Relaxed surfaces of MnGaO3 (P-1)

Miller indices refer to the conventional cell with roughly a = 3.1 Å, b = 6.0 Å, c = 6.3 Å, alpha = 75.2°, beta = 75.2°, gamma = 83.5°. A slab's termination, or an adsorbate's site, needn't be the most stable one. Unless it was free, the lattice is the bulk crystal's, which may come from another functional.

A (001) slab with OH added as an adsorbate (Ga8HMn8O25, net moment 1 μB), relaxed in r2SCAN with the first 26 atoms held:
42
Lattice="5.96 0 0 -0.7053 6.2368 0 0 0 24.2922" pbc="T T F"
O 3.398 0.831 5.969
O 0.81 0.883 5.995
O 3.045 3.95 5.969
O 0.457 4.002 5.995
Mn 1.927 2.421 6.151
Mn 1.574 5.54 6.151
Ga 5.078 0.847 6.842
Ga 4.725 3.966 6.842
O 4.89 2.405 7.84
O 4.537 5.523 7.841
O 1.954 2.439 8.121
O 1.601 5.558 8.121
Ga 2.055 0.871 9.086
Ga 1.703 3.989 9.085
Mn 4.949 2.41 9.812
Mn 4.596 5.528 9.812
O 0.425 0.792 9.903
O 0.073 3.91 9.902
O 3.66 0.981 10.022
O 3.308 4.099 10.022
O 4.792 2.413 11.77
O 4.44 5.531 11.77
O 2.066 2.603 11.89
O 1.714 5.721 11.889
Mn 3.503 0.985 11.98
Mn 3.15 4.103 11.98
Ga 0.436 2.543 12.727
Ga 0.086 5.622 12.726
O 0.539 0.954 13.647
O 0.199 4.076 13.75
O 3.562 0.985 13.939
O 3.223 4.11 13.919
Ga 3.374 2.556 14.905
Ga 3.035 5.655 14.915
Mn 0.56 0.981 15.596
O 5.054 2.529 15.735
O 1.638 2.562 15.684
Mn 0.222 4.079 15.735
O 1.352 5.648 15.748
O 4.757 5.635 15.727
O 0.23 4.046 17.52
H 0.825 4.743 17.826
